Relaxed surfaces of W2C (P-31m)

Miller indices refer to the conventional cell with roughly a = 5.3 Å, c = 4.8 Å. A slab's termination, or an adsorbate's site, needn't be the most stable one. Unless it was free, the lattice is the bulk crystal's, which may come from another functional.

A (11-21) slab with H added as an adsorbate (24 C, 1 H and 48 W atoms), relaxed in r2SCAN with the first 47 atoms held:
73
Lattice="7.0584 0 0 -2.507 13.8923 0 0 0 23.8956" pbc="T T F"
C 7.048 0.009 6.344
C 2.307 5.972 7.043
C -0.904 10.524 7.002
C 1.036 12.898 7.022
C 0.335 3.655 7.06
W -1.096 12.681 7.181
W 3.223 1.05 7.342
W 5.332 3.63 7.321
W 0.156 5.791 7.309
W 1.979 7.991 7.307
W 4.101 10.48 7.317
W 0.61 1.577 7.413
W 3.116 13 7.406
W 2.344 3.954 7.545
W 4.382 6.083 7.509
W -0.643 8.479 7.501
W 1.095 10.857 7.51
C 3.843 2.701 8.385
C 2.584 9.623 8.39
W -1.062 10.729 9.324
W 0.875 13.039 9.325
W 5.266 1.497 9.42
W 0.185 3.769 9.368
W 2.116 6.094 9.37
W 4.021 8.438 9.393
C 0.331 1.657 9.468
C 4.236 6.322 9.501
C -0.915 8.602 9.49
C 2.978 13.267 9.461
W -1.987 13.449 9.7
W 2.428 1.967 9.782
W 4.293 4.203 9.779
W -0.725 6.508 9.755
W 1.176 8.901 9.764
W 3.065 11.157 9.763
C 0.685 5.323 10.723
C -0.576 12.282 10.673
W 0.189 1.745 11.613
W 4.103 6.448 11.633
W -1.067 8.704 11.631
W 0.834 11.097 11.64
W 2.875 13.401 11.616
W 2.096 4.155 11.695
C 2.286 2.055 11.927
C 4.19 4.338 11.935
C 1.024 9.002 11.905
C 2.932 11.282 11.894
W 4.402 2.219 11.981
W 3.149 9.17 12.006
W -2.003 11.511 12.025
W -0.059 13.839 12.023
W -0.768 4.556 12.066
W 1.171 6.872 12.074
C 5.862 0.994 12.975
C 4.583 7.98 13.01
W -2.209 13.63 13.843
W -0.986 6.739 13.885
W 0.765 9.12 13.895
W 2.791 11.532 13.884
W 1.982 2.134 13.976
W 4.043 4.616 13.985
W 4.376 0.156 14.114
W 6.394 2.618 14.102
W 3.066 7.116 14.08
W 5.206 9.608 14.091
W -0.012 11.821 14.085
W 1.193 4.906 14.218
C 2.306 0.053 14.321
C 4.885 11.622 14.342
C 6.126 4.691 14.364
C 1.014 7.068 14.391
C 2.631 3.686 15.043
H 5.11 1.628 15.148

A (11-21) slab with H added as an adsorbate (24 C, 1 H and 48 W atoms), relaxed in r2SCAN with the first 47 atoms held:
73
Lattice="7.0584 0 0 -2.507 13.8923 0 0 0 23.8956" pbc="T T F"
C 7.048 0.009 6.344
C 2.307 5.972 7.043
C -0.904 10.524 7.002
C 1.036 12.898 7.022
C 0.335 3.655 7.06
W -1.096 12.681 7.181
W 3.223 1.05 7.342
W 5.332 3.63 7.321
W 0.156 5.791 7.309
W 1.979 7.991 7.307
W 4.101 10.48 7.317
W 0.61 1.577 7.413
W 3.116 13 7.406
W 2.344 3.954 7.545
W 4.382 6.083 7.509
W -0.643 8.479 7.501
W 1.095 10.857 7.51
C 3.843 2.701 8.385
C 2.584 9.623 8.39
W -1.062 10.729 9.324
W 0.875 13.039 9.325
W 5.266 1.497 9.42
W 0.185 3.769 9.368
W 2.116 6.094 9.37
W 4.021 8.438 9.393
C 0.331 1.657 9.468
C 4.236 6.322 9.501
C -0.915 8.602 9.49
C 2.978 13.267 9.461
W -1.987 13.449 9.7
W 2.428 1.967 9.782
W 4.293 4.203 9.779
W -0.725 6.508 9.755
W 1.176 8.901 9.764
W 3.065 11.157 9.763
C 0.685 5.323 10.723
C -0.576 12.282 10.673
W 0.189 1.745 11.613
W 4.103 6.448 11.633
W -1.067 8.704 11.631
W 0.834 11.097 11.64
W 2.875 13.401 11.616
W 2.096 4.155 11.695
C 2.286 2.055 11.927
C 4.19 4.338 11.935
C 1.024 9.002 11.905
C 2.932 11.282 11.894
W 4.406 2.218 11.98
W 3.145 9.17 12.008
W -2.01 11.514 12.019
W -0.078 13.838 12.027
W -0.765 4.565 12.07
W 1.177 6.875 12.068
C 5.834 1.014 13.006
C 4.585 7.98 13.004
W -2.237 13.651 13.846
W -0.986 6.749 13.883
W 0.758 9.101 13.901
W 2.803 11.525 13.892
W 2.003 2.141 13.981
W 4.052 4.605 13.991
W 4.344 0.102 14.07
W 6.445 2.662 14.057
W 3.077 7.113 14.08
W 5.192 9.606 14.086
W -0.063 11.837 14.107
W 1.203 4.921 14.212
C 2.282 0.066 14.337
C 4.866 11.628 14.345
C 6.13 4.706 14.374
C 1.02 7.07 14.387
H 1.334 10.689 14.918
C 2.625 3.705 15.052

A (11-21) slab with H added as an adsorbate (24 C, 1 H and 48 W atoms), relaxed in r2SCAN with the first 47 atoms held:
73
Lattice="7.0584 0 0 -2.507 13.8923 0 0 0 23.8956" pbc="T T F"
C 7.048 0.009 6.344
C 2.307 5.972 7.043
C -0.904 10.524 7.002
C 1.036 12.898 7.022
C 0.335 3.655 7.06
W -1.096 12.681 7.181
W 3.223 1.05 7.342
W 5.332 3.63 7.321
W 0.156 5.791 7.309
W 1.979 7.991 7.307
W 4.101 10.48 7.317
W 0.61 1.577 7.413
W 3.116 13 7.406
W 2.344 3.954 7.545
W 4.382 6.083 7.509
W -0.643 8.479 7.501
W 1.095 10.857 7.51
C 3.843 2.701 8.385
C 2.584 9.623 8.39
W -1.062 10.729 9.324
W 0.875 13.039 9.325
W 5.266 1.497 9.42
W 0.185 3.769 9.368
W 2.116 6.094 9.37
W 4.021 8.438 9.393
C 0.331 1.657 9.468
C 4.236 6.322 9.501
C -0.915 8.602 9.49
C 2.978 13.267 9.461
W -1.987 13.449 9.7
W 2.428 1.967 9.782
W 4.293 4.203 9.779
W -0.725 6.508 9.755
W 1.176 8.901 9.764
W 3.065 11.157 9.763
C 0.685 5.323 10.723
C -0.576 12.282 10.673
W 0.189 1.745 11.613
W 4.103 6.448 11.633
W -1.067 8.704 11.631
W 0.834 11.097 11.64
W 2.875 13.401 11.616
W 2.096 4.155 11.695
C 2.286 2.055 11.927
C 4.19 4.338 11.935
C 1.024 9.002 11.905
C 2.932 11.282 11.894
W 4.406 2.218 11.986
W 3.145 9.168 12.004
W -2.009 11.515 12.023
W -0.067 13.825 12.026
W -0.749 4.557 12.074
W 1.181 6.876 12.067
C 5.833 1.022 13.019
C 4.573 7.986 13.014
W -2.228 13.663 13.847
W -1.003 6.746 13.884
W 0.753 9.12 13.895
W 2.792 11.523 13.887
W 2.02 2.138 13.96
W 4.053 4.597 13.972
W 4.345 0.081 14.078
W 6.461 2.68 14.058
W 3.053 7.112 14.077
W 5.196 9.619 14.085
W -0.041 11.824 14.084
W 1.177 4.93 14.192
C 2.287 0.081 14.347
C 4.867 11.641 14.348
C 6.107 4.709 14.396
C 1.001 7.072 14.396
C 2.633 3.703 15.202
H 2.722 3.625 16.29

A (11-21) slab with S added as an adsorbate (24 C, 1 S and 48 W atoms), relaxed in r2SCAN with the first 47 atoms held:
73
Lattice="7.0584 0 0 -2.507 13.8923 0 0 0 23.8956" pbc="T T F"
C 7.048 0.009 6.344
C 2.307 5.972 7.043
C -0.904 10.524 7.002
C 1.036 12.898 7.022
C 0.335 3.655 7.06
W -1.096 12.681 7.181
W 3.223 1.05 7.342
W 5.332 3.63 7.321
W 0.156 5.791 7.309
W 1.979 7.991 7.307
W 4.101 10.48 7.317
W 0.61 1.577 7.413
W 3.116 13 7.406
W 2.344 3.954 7.545
W 4.382 6.083 7.509
W -0.643 8.479 7.501
W 1.095 10.857 7.51
C 3.843 2.701 8.385
C 2.584 9.623 8.39
W -1.062 10.729 9.324
W 0.875 13.039 9.325
W 5.266 1.497 9.42
W 0.185 3.769 9.368
W 2.116 6.094 9.37
W 4.021 8.438 9.393
C 0.331 1.657 9.468
C 4.236 6.322 9.501
C -0.915 8.602 9.49
C 2.978 13.267 9.461
W -1.987 13.449 9.7
W 2.428 1.967 9.782
W 4.293 4.203 9.779
W -0.725 6.508 9.755
W 1.176 8.901 9.764
W 3.065 11.157 9.763
C 0.685 5.323 10.723
C -0.576 12.282 10.673
W 0.189 1.745 11.613
W 4.103 6.448 11.633
W -1.067 8.704 11.631
W 0.834 11.097 11.64
W 2.875 13.401 11.616
W 2.096 4.155 11.695
C 2.286 2.055 11.927
C 4.19 4.338 11.935
C 1.024 9.002 11.905
C 2.932 11.282 11.894
W 4.41 2.217 11.987
W 3.136 9.176 11.977
W -2.011 11.511 12.013
W -0.074 13.833 12.027
W -0.766 4.565 12.065
W 1.174 6.88 12.06
C 5.837 1.01 13.01
C 4.575 7.984 12.985
W -2.224 13.652 13.846
W -0.985 6.748 13.876
W 0.838 9.133 13.917
W 2.809 11.442 13.911
W 2.008 2.138 13.982
W 4.041 4.61 13.983
W 4.358 0.06 14.072
W 6.43 2.659 14.062
W 3.052 7.182 14.119
W 5.16 9.619 14.111
W -0.034 11.82 14.078
W 1.192 4.903 14.209
C 2.296 0.063 14.336
C 0.987 7.023 14.337
C 4.917 11.661 14.304
C 6.12 4.711 14.359
C 2.625 3.715 15.053
S 2.953 9.345 15.429

A (11-21) slab with S added as an adsorbate (24 C, 1 S and 48 W atoms), relaxed in r2SCAN with the first 47 atoms held:
73
Lattice="7.0584 0 0 -2.507 13.8923 0 0 0 23.8956" pbc="T T F"
C 7.048 0.009 6.344
C 2.307 5.972 7.043
C -0.904 10.524 7.002
C 1.036 12.898 7.022
C 0.335 3.655 7.06
W -1.096 12.681 7.181
W 3.223 1.05 7.342
W 5.332 3.63 7.321
W 0.156 5.791 7.309
W 1.979 7.991 7.307
W 4.101 10.48 7.317
W 0.61 1.577 7.413
W 3.116 13 7.406
W 2.344 3.954 7.545
W 4.382 6.083 7.509
W -0.643 8.479 7.501
W 1.095 10.857 7.51
C 3.843 2.701 8.385
C 2.584 9.623 8.39
W -1.062 10.729 9.324
W 0.875 13.039 9.325
W 5.266 1.497 9.42
W 0.185 3.769 9.368
W 2.116 6.094 9.37
W 4.021 8.438 9.393
C 0.331 1.657 9.468
C 4.236 6.322 9.501
C -0.915 8.602 9.49
C 2.978 13.267 9.461
W -1.987 13.449 9.7
W 2.428 1.967 9.782
W 4.293 4.203 9.779
W -0.725 6.508 9.755
W 1.176 8.901 9.764
W 3.065 11.157 9.763
C 0.685 5.323 10.723
C -0.576 12.282 10.673
W 0.189 1.745 11.613
W 4.103 6.448 11.633
W -1.067 8.704 11.631
W 0.834 11.097 11.64
W 2.875 13.401 11.616
W 2.096 4.155 11.695
C 2.286 2.055 11.927
C 4.19 4.338 11.935
C 1.024 9.002 11.905
C 2.932 11.282 11.894
W 4.406 2.219 12.012
W -0.777 4.586 12.04
W 3.15 9.165 11.999
W -2.006 11.491 12.03
W -0.098 13.833 12.015
W 1.177 6.877 12.072
C 5.845 0.998 12.97
C 4.59 7.978 13.01
W -0.972 6.731 13.874
W 0.758 9.126 13.897
W 2.76 11.504 13.881
W -2.25 13.671 13.923
W 2.023 2.135 13.977
W 4.068 4.607 13.988
W 6.472 2.595 14.142
W 3.071 7.117 14.077
W 5.203 9.612 14.095
W -0.054 11.839 14.084
W 4.393 0.063 14.172
W 1.205 4.896 14.202
C 2.32 0.058 14.353
C 6.149 4.671 14.35
C 1.023 7.064 14.39
C 4.854 11.617 14.361
C 2.673 3.682 15.043
S 5.974 0.901 15.827

A (11-21) slab (24 C and 48 W atoms), relaxed in HSE06+D4 with the first 47 atoms held:
72
Lattice="7.0584 0 0 -2.507 13.8923 0 0 0 23.8956" pbc="T T F"
C 7.048 0.009 6.344
C 2.307 5.972 7.043
C -0.904 10.524 7.002
C 1.036 12.898 7.022
C 0.335 3.655 7.06
W -1.096 12.681 7.181
W 3.223 1.05 7.342
W 5.332 3.63 7.321
W 0.156 5.791 7.309
W 1.979 7.991 7.307
W 4.101 10.48 7.317
W 0.61 1.577 7.413
W 3.116 13 7.406
W 2.344 3.954 7.545
W 4.382 6.083 7.509
W -0.643 8.479 7.501
W 1.095 10.857 7.51
C 3.843 2.701 8.385
C 2.584 9.623 8.39
W -1.062 10.729 9.324
W 0.875 13.039 9.325
W 5.266 1.497 9.42
W 0.185 3.769 9.368
W 2.116 6.094 9.37
W 4.021 8.438 9.393
C 0.331 1.657 9.468
C 4.236 6.322 9.501
C -0.915 8.602 9.49
C 2.978 13.267 9.461
W -1.987 13.449 9.7
W 2.428 1.967 9.782
W 4.293 4.203 9.779
W -0.725 6.508 9.755
W 1.176 8.901 9.764
W 3.065 11.157 9.763
C 0.685 5.323 10.723
C -0.576 12.282 10.673
W 0.189 1.745 11.613
W 4.103 6.448 11.633
W -1.067 8.704 11.631
W 0.834 11.097 11.64
W 2.875 13.401 11.616
W 2.096 4.155 11.695
C 2.286 2.055 11.927
C 4.19 4.338 11.935
C 1.024 9.002 11.905
C 2.932 11.282 11.894
W 4.407 2.216 11.949
W -0.779 4.569 12.039
W 1.157 6.883 12.038
W 3.142 9.171 11.991
W -2.017 11.521 11.995
W -0.087 13.844 11.998
C 5.833 1.013 12.975
C 4.578 7.985 12.976
W -0.988 6.75 13.839
W -2.228 13.653 13.806
W 0.745 9.127 13.866
W 2.791 11.544 13.86
W 4.345 0.109 14.034
W 1.995 2.142 13.951
W 6.432 2.664 14.011
W 4.045 4.613 13.959
W 3.059 7.135 14.03
W 5.182 9.617 14.042
W -0.04 11.817 14.037
W 1.198 4.919 14.162
C 2.285 0.059 14.268
C 6.128 4.709 14.31
C 1.01 7.073 14.321
C 4.872 11.637 14.287
C 2.608 3.718 15

A (11-21) slab with H added as an adsorbate (24 C, 1 H and 48 W atoms), relaxed in HSE06+D4 with the first 47 atoms held:
73
Lattice="7.0584 0 0 -2.507 13.8923 0 0 0 23.8956" pbc="T T F"
C 7.048 0.009 6.344
C 2.307 5.972 7.043
C -0.904 10.524 7.002
C 1.036 12.898 7.022
C 0.335 3.655 7.06
W -1.096 12.681 7.181
W 3.223 1.05 7.342
W 5.332 3.63 7.321
W 0.156 5.791 7.309
W 1.979 7.991 7.307
W 4.101 10.48 7.317
W 0.61 1.577 7.413
W 3.116 13 7.406
W 2.344 3.954 7.545
W 4.382 6.083 7.509
W -0.643 8.479 7.501
W 1.095 10.857 7.51
C 3.843 2.701 8.385
C 2.584 9.623 8.39
W -1.062 10.729 9.324
W 0.875 13.039 9.325
W 5.266 1.497 9.42
W 0.185 3.769 9.368
W 2.116 6.094 9.37
W 4.021 8.438 9.393
C 0.331 1.657 9.468
C 4.236 6.322 9.501
C -0.915 8.602 9.49
C 2.978 13.267 9.461
W -1.987 13.449 9.7
W 2.428 1.967 9.782
W 4.293 4.203 9.779
W -0.725 6.508 9.755
W 1.176 8.901 9.764
W 3.065 11.157 9.763
C 0.685 5.323 10.723
C -0.576 12.282 10.673
W 0.189 1.745 11.613
W 4.103 6.448 11.633
W -1.067 8.704 11.631
W 0.834 11.097 11.64
W 2.875 13.401 11.616
W 2.096 4.155 11.695
C 2.286 2.055 11.927
C 4.19 4.338 11.935
C 1.024 9.002 11.905
C 2.932 11.282 11.894
W 4.403 2.218 11.95
W -0.78 4.554 12.037
W 1.155 6.879 12.044
W 3.144 9.175 11.995
W -2.011 11.522 11.997
W -0.064 13.849 11.993
C 5.855 0.999 12.946
C 4.58 7.981 12.979
W -0.982 6.742 13.842
W -2.212 13.632 13.801
W 1.974 2.136 13.943
W 0.753 9.124 13.866
W 2.789 11.553 13.857
W 4.043 4.626 13.955
W 3.062 7.126 14.034
W 5.192 9.61 14.044
W -0.012 11.821 14.04
W 4.365 0.172 14.068
W 6.383 2.628 14.052
W 1.196 4.901 14.163
C 2.298 0.053 14.254
C 6.129 4.7 14.303
C 1.013 7.063 14.323
C 4.887 11.626 14.281
C 2.629 3.692 14.991
H 5.077 1.665 15.078

A (11-21) slab with S added as an adsorbate (24 C, 1 S and 48 W atoms), relaxed in HSE06+D4 with the first 47 atoms held:
73
Lattice="7.0584 0 0 -2.507 13.8923 0 0 0 23.8956" pbc="T T F"
C 7.048 0.009 6.344
C 2.307 5.972 7.043
C -0.904 10.524 7.002
C 1.036 12.898 7.022
C 0.335 3.655 7.06
W -1.096 12.681 7.181
W 3.223 1.05 7.342
W 5.332 3.63 7.321
W 0.156 5.791 7.309
W 1.979 7.991 7.307
W 4.101 10.48 7.317
W 0.61 1.577 7.413
W 3.116 13 7.406
W 2.344 3.954 7.545
W 4.382 6.083 7.509
W -0.643 8.479 7.501
W 1.095 10.857 7.51
C 3.843 2.701 8.385
C 2.584 9.623 8.39
W -1.062 10.729 9.324
W 0.875 13.039 9.325
W 5.266 1.497 9.42
W 0.185 3.769 9.368
W 2.116 6.094 9.37
W 4.021 8.438 9.393
C 0.331 1.657 9.468
C 4.236 6.322 9.501
C -0.915 8.602 9.49
C 2.978 13.267 9.461
W -1.987 13.449 9.7
W 2.428 1.967 9.782
W 4.293 4.203 9.779
W -0.725 6.508 9.755
W 1.176 8.901 9.764
W 3.065 11.157 9.763
C 0.685 5.323 10.723
C -0.576 12.282 10.673
W 0.189 1.745 11.613
W 4.103 6.448 11.633
W -1.067 8.704 11.631
W 0.834 11.097 11.64
W 2.875 13.401 11.616
W 2.096 4.155 11.695
C 2.286 2.055 11.927
C 4.19 4.338 11.935
C 1.024 9.002 11.905
C 2.932 11.282 11.894
W 4.412 2.217 11.958
W -0.778 4.571 12.037
W 1.161 6.888 12.031
W 3.132 9.179 11.957
W -2.02 11.526 11.987
W -0.086 13.84 12
C 5.84 1.013 12.974
C 4.57 7.987 12.956
W -0.982 6.753 13.836
W -2.22 13.651 13.805
W 0.831 9.139 13.885
W 2.816 11.456 13.881
W 4.358 0.091 14.029
W 1.994 2.143 13.954
W 6.41 2.661 14.022
W 4.034 4.627 13.954
W -0.031 11.828 14.036
W 3.041 7.189 14.068
W 5.156 9.627 14.057
W 1.188 4.901 14.156
C 2.297 0.066 14.274
C 6.117 4.716 14.297
C 0.986 7.025 14.273
C 4.925 11.663 14.252
C 2.614 3.722 14.997
S 2.958 9.347 15.362

A (11-21) slab with Cl added as an adsorbate (24 C, 1 Cl and 48 W atoms), relaxed in r2SCAN with the first 47 atoms held:
73
Lattice="7.0584 0 0 -2.507 13.8923 0 0 0 23.8956" pbc="T T F"
C 7.048 0.009 6.344
C 2.307 5.972 7.043
C -0.904 10.524 7.002
C 1.036 12.898 7.022
C 0.335 3.655 7.06
W -1.096 12.681 7.181
W 3.223 1.05 7.342
W 5.332 3.63 7.321
W 0.156 5.791 7.309
W 1.979 7.991 7.307
W 4.101 10.48 7.317
W 0.61 1.577 7.413
W 3.116 13 7.406
W 2.344 3.954 7.545
W 4.382 6.083 7.509
W -0.643 8.479 7.501
W 1.095 10.857 7.51
C 3.843 2.701 8.385
C 2.584 9.623 8.39
W -1.062 10.729 9.324
W 0.875 13.039 9.325
W 5.266 1.497 9.42
W 0.185 3.769 9.368
W 2.116 6.094 9.37
W 4.021 8.438 9.393
C 0.331 1.657 9.468
C 4.236 6.322 9.501
C -0.915 8.602 9.49
C 2.978 13.267 9.461
W -1.987 13.449 9.7
W 2.428 1.967 9.782
W 4.293 4.203 9.779
W -0.725 6.508 9.755
W 1.176 8.901 9.764
W 3.065 11.157 9.763
C 0.685 5.323 10.723
C -0.576 12.282 10.673
W 0.189 1.745 11.613
W 4.103 6.448 11.633
W -1.067 8.704 11.631
W 0.834 11.097 11.64
W 2.875 13.401 11.616
W 2.096 4.155 11.695
C 2.286 2.055 11.927
C 4.19 4.338 11.935
C 1.024 9.002 11.905
C 2.932 11.282 11.894
W 4.407 2.217 11.997
W 3.149 9.168 12.004
W -2.007 11.516 12.024
W -0.073 13.838 12.028
W -0.767 4.565 12.071
W 1.171 6.873 12.074
C 5.848 0.998 13.022
C 4.584 7.979 13.004
W -2.2 13.616 13.806
W -0.981 6.751 13.889
W 0.766 9.122 13.895
W 2.782 11.527 13.884
W 1.971 2.146 13.973
W 4.042 4.635 13.982
W 4.357 0.083 14.142
W 6.444 2.651 14.116
W 3.07 7.124 14.084
W 5.201 9.601 14.091
W -0.023 11.81 14.083
W 1.195 4.916 14.209
C 2.294 0.054 14.325
C 4.877 11.612 14.345
C 6.126 4.71 14.369
C 1.019 7.074 14.397
C 2.655 3.684 15.032
Cl 5.227 1.528 16.001

A (11-21) slab with Cl added as an adsorbate (24 C, 1 Cl and 48 W atoms), relaxed in r2SCAN with the first 47 atoms held:
73
Lattice="7.0584 0 0 -2.507 13.8923 0 0 0 23.8956" pbc="T T F"
C 7.048 0.009 6.344
C 2.307 5.972 7.043
C -0.904 10.524 7.002
C 1.036 12.898 7.022
C 0.335 3.655 7.06
W -1.096 12.681 7.181
W 3.223 1.05 7.342
W 5.332 3.63 7.321
W 0.156 5.791 7.309
W 1.979 7.991 7.307
W 4.101 10.48 7.317
W 0.61 1.577 7.413
W 3.116 13 7.406
W 2.344 3.954 7.545
W 4.382 6.083 7.509
W -0.643 8.479 7.501
W 1.095 10.857 7.51
C 3.843 2.701 8.385
C 2.584 9.623 8.39
W -1.062 10.729 9.324
W 0.875 13.039 9.325
W 5.266 1.497 9.42
W 0.185 3.769 9.368
W 2.116 6.094 9.37
W 4.021 8.438 9.393
C 0.331 1.657 9.468
C 4.236 6.322 9.501
C -0.915 8.602 9.49
C 2.978 13.267 9.461
W -1.987 13.449 9.7
W 2.428 1.967 9.782
W 4.293 4.203 9.779
W -0.725 6.508 9.755
W 1.176 8.901 9.764
W 3.065 11.157 9.763
C 0.685 5.323 10.723
C -0.576 12.282 10.673
W 0.189 1.745 11.613
W 4.103 6.448 11.633
W -1.067 8.704 11.631
W 0.834 11.097 11.64
W 2.875 13.401 11.616
W 2.096 4.155 11.695
C 2.286 2.055 11.927
C 4.19 4.338 11.935
C 1.024 9.002 11.905
C 2.932 11.282 11.894
W 4.407 2.216 11.982
W 3.151 9.171 12.036
W -2.014 11.509 12.022
W -0.078 13.834 12.026
W -0.765 4.57 12.065
W 1.179 6.885 12.065
C 5.832 1.008 13.01
C 4.606 7.973 13.023
W -0.945 6.719 13.841
W 0.714 9.143 13.88
W 2.76 11.55 13.876
W -2.237 13.652 13.853
W 2.001 2.133 13.984
W 4.05 4.619 13.989
W 4.337 0.096 14.081
W 6.455 2.648 14.062
W 3.099 7.116 14.138
W -0.057 11.813 14.083
W 1.221 4.913 14.207
W 5.181 9.608 14.157
C 2.28 0.057 14.342
C 4.853 11.635 14.336
C 6.145 4.69 14.362
C 1.033 7.076 14.362
C 2.651 3.688 15.049
Cl 3.864 8.565 16.029

A (11-21) slab with Cl added as an adsorbate (24 C, 1 Cl and 48 W atoms), relaxed in HSE06+D4 with the first 47 atoms held:
73
Lattice="7.0584 0 0 -2.507 13.8923 0 0 0 23.8956" pbc="T T F"
C 7.048 0.009 6.344
C 2.307 5.972 7.043
C -0.904 10.524 7.002
C 1.036 12.898 7.022
C 0.335 3.655 7.06
W -1.096 12.681 7.181
W 3.223 1.05 7.342
W 5.332 3.63 7.321
W 0.156 5.791 7.309
W 1.979 7.991 7.307
W 4.101 10.48 7.317
W 0.61 1.577 7.413
W 3.116 13 7.406
W 2.344 3.954 7.545
W 4.382 6.083 7.509
W -0.643 8.479 7.501
W 1.095 10.857 7.51
C 3.843 2.701 8.385
C 2.584 9.623 8.39
W -1.062 10.729 9.324
W 0.875 13.039 9.325
W 5.266 1.497 9.42
W 0.185 3.769 9.368
W 2.116 6.094 9.37
W 4.021 8.438 9.393
C 0.331 1.657 9.468
C 4.236 6.322 9.501
C -0.915 8.602 9.49
C 2.978 13.267 9.461
W -1.987 13.449 9.7
W 2.428 1.967 9.782
W 4.293 4.203 9.779
W -0.725 6.508 9.755
W 1.176 8.901 9.764
W 3.065 11.157 9.763
C 0.685 5.323 10.723
C -0.576 12.282 10.673
W 0.189 1.745 11.613
W 4.103 6.448 11.633
W -1.067 8.704 11.631
W 0.834 11.097 11.64
W 2.875 13.401 11.616
W 2.096 4.155 11.695
C 2.286 2.055 11.927
C 4.19 4.338 11.935
C 1.024 9.002 11.905
C 2.932 11.282 11.894
W 4.406 2.216 11.964
W -0.78 4.567 12.043
W 1.156 6.879 12.044
W 3.146 9.175 11.991
W -2.015 11.525 11.996
W -0.079 13.845 12
C 5.845 1.002 12.989
C 4.582 7.98 12.973
W -0.975 6.754 13.847
W -2.204 13.62 13.768
W 1.962 2.146 13.942
W 0.754 9.127 13.865
W 2.781 11.547 13.857
W 4.042 4.651 13.953
W 3.068 7.139 14.039
W 5.188 9.603 14.046
W -0.023 11.81 14.039
W 4.348 0.098 14.093
W 6.434 2.662 14.063
W 1.198 4.913 14.155
C 2.289 0.05 14.266
C 6.13 4.717 14.31
C 1.021 7.071 14.327
C 4.88 11.616 14.284
C 2.654 3.687 14.976
Cl 5.193 1.568 15.919
